Relaxed crystal structures

FePt3Be2 (P4/mmm), relaxed in r2SCAN:
{"group": "P4/mmm", "cell": {"a": 2.766, "c": 9.567}, "sites": [["Fe", "1a", 0, 0, 0], ["Pt", "1d", 0.5, 0.5, 0.5], ["Pt", "2h", 0.5, 0.5, 0.1965], ["Be", "2g", 0, 0, 0.3442]]}
